Relaxed structures: Fm-3m Pt(110) on Pnma MoO3(100)

4 cells of Pt(110) on 3 of MoO3(100), with [001] along [001]; the film is strained by −0.6% and −0.9% in the plane and +1.4% along its normal. The learned potential PET-MAD placed the film on the substrate, for up to three pairs of terminations. DFT then relaxed up to 6 Å on each side of the interface, with the rest of the substrate held and the rest of the film rigid, and the same atoms of each slab alone.

The interface (Mo18O54Pt36), relaxed in r2SCAN+rVV10:
108
Lattice="0 3.9015 0 -11.0606 0 0 0 0 46.08" pbc="T T F"
O -10.141 0.112 6.622
O -6.455 0.112 6.622
O -2.768 0.112 6.622
Mo -10.141 0.282 8.278
Mo -6.454 0.282 8.278
Mo -2.768 0.282 8.278
O -10.143 2.015 8.495
O -6.456 2.015 8.495
O -2.769 2.015 8.495
O -8.299 3.886 8.819
O -4.612 3.886 8.819
O -0.925 3.886 8.819
O -10.143 0.001 10.656
O -6.456 0.001 10.656
O -2.77 0.001 10.656
O -8.3 1.88 10.956
O -4.614 1.88 10.956
O -0.927 1.88 10.956
Mo -8.297 3.609 11.184
Mo -4.61 3.609 11.184
Mo -0.923 3.609 11.184
O -8.296 3.767 12.849
O -4.609 3.767 12.849
O -0.922 3.767 12.849
O -10.139 1.817 13.444
O -6.452 1.817 13.444
O -2.765 1.817 13.444
Mo -10.139 1.651 15.11
Mo -6.452 1.651 15.11
Mo -2.765 1.651 15.11
O -10.139 3.819 15.332
O -6.452 3.819 15.332
O -2.765 3.819 15.332
O -8.296 1.95 15.64
O -4.609 1.95 15.64
O -0.922 1.95 15.64
O -10.139 1.951 17.461
O -6.452 1.951 17.461
O -2.765 1.951 17.461
O -8.296 0.082 17.769
O -4.609 0.082 17.769
O -0.922 0.082 17.769
Mo -8.296 2.25 17.991
Mo -4.609 2.25 17.991
Mo -0.922 2.25 17.991
O -8.296 2.085 19.657
O -4.609 2.085 19.657
O -0.922 2.085 19.657
O -10.139 0.134 20.252
O -6.452 0.134 20.252
O -2.765 0.134 20.252
Mo -10.129 0.293 21.915
Mo -6.452 0.29 21.912
Mo -2.776 0.293 21.915
O -10.104 2.041 22.115
O -6.453 2.036 22.146
O -2.801 2.041 22.115
O -0.922 0.047 22.441
O -8.261 0.031 22.545
O -4.644 0.031 22.545
O -10.167 0.004 24.174
O -2.738 0.004 24.174
O -6.453 3.897 24.532
O -0.922 1.909 24.598
O -8.317 1.923 24.664
O -4.588 1.923 24.663
Mo -0.922 3.67 24.719
Mo -8.339 3.694 24.793
Mo -4.566 3.694 24.793
O -0.923 3.841 26.447
O -8.711 3.846 26.484
O -4.194 3.846 26.484
Pt -9.146 0.005 28.432
Pt -3.762 0.006 28.432
Pt -0.924 0.004 28.434
Pt -6.454 0.011 28.541
Pt -10.591 1.956 29.654
Pt -2.319 1.956 29.655
Pt -7.819 1.959 29.752
Pt -5.091 1.959 29.752
Pt -9.237 0.008 31.076
Pt -3.674 0.008 31.076
Pt -0.925 0.007 31.061
Pt -6.456 0.011 31.233
Pt -10.614 1.961 32.517
Pt -2.299 1.961 32.517
Pt -7.865 1.962 32.552
Pt -5.047 1.962 32.552
Pt -9.222 0.012 33.927
Pt -6.457 0.012 33.927
Pt -3.691 0.012 33.927
Pt -0.926 0.012 33.927
Pt -10.603 1.963 35.309
Pt -7.838 1.963 35.309
Pt -5.072 1.963 35.309
Pt -2.307 1.963 35.309
Pt -9.219 0.014 36.717
Pt -6.453 0.014 36.717
Pt -3.688 0.014 36.717
Pt -0.923 0.014 36.717
Pt -10.598 1.964 38.216
Pt -7.833 1.964 38.216
Pt -5.068 1.964 38.216
Pt -2.303 1.964 38.216
Pt -9.212 0.013 39.427
Pt -6.447 0.013 39.427
Pt -3.682 0.013 39.427
Pt -0.916 0.013 39.427

The strained slab of Fm-3m Pt(110) alone (Pt36), relaxed in r2SCAN+rVV10:
36
Lattice="0 3.9015 0 -11.0606 0 0 0 0 25.6" pbc="T T F"
Pt -9.215 0.019 7.332
Pt -6.451 0.019 7.332
Pt -3.686 0.019 7.332
Pt -0.921 0.019 7.332
Pt -10.601 1.97 8.544
Pt -7.836 1.97 8.545
Pt -5.071 1.97 8.546
Pt -2.305 1.97 8.544
Pt -9.223 0.019 10.035
Pt -6.457 0.019 10.035
Pt -3.692 0.019 10.035
Pt -0.927 0.019 10.034
Pt -10.606 1.969 11.409
Pt -7.841 1.969 11.409
Pt -5.076 1.969 11.41
Pt -2.311 1.969 11.409
Pt -9.224 0.018 12.807
Pt -6.459 0.018 12.807
Pt -3.694 0.018 12.807
Pt -0.929 0.018 12.807
Pt -10.605 1.97 14.189
Pt -7.84 1.97 14.189
Pt -5.075 1.97 14.189
Pt -2.309 1.97 14.189
Pt -9.221 0.02 15.597
Pt -6.456 0.02 15.597
Pt -3.691 0.02 15.597
Pt -0.925 0.02 15.597
Pt -10.6 1.97 17.096
Pt -7.835 1.97 17.096
Pt -5.07 1.97 17.096
Pt -2.305 1.97 17.096
Pt -9.214 0.019 18.307
Pt -6.449 0.019 18.307
Pt -3.684 0.019 18.307
Pt -0.919 0.019 18.307
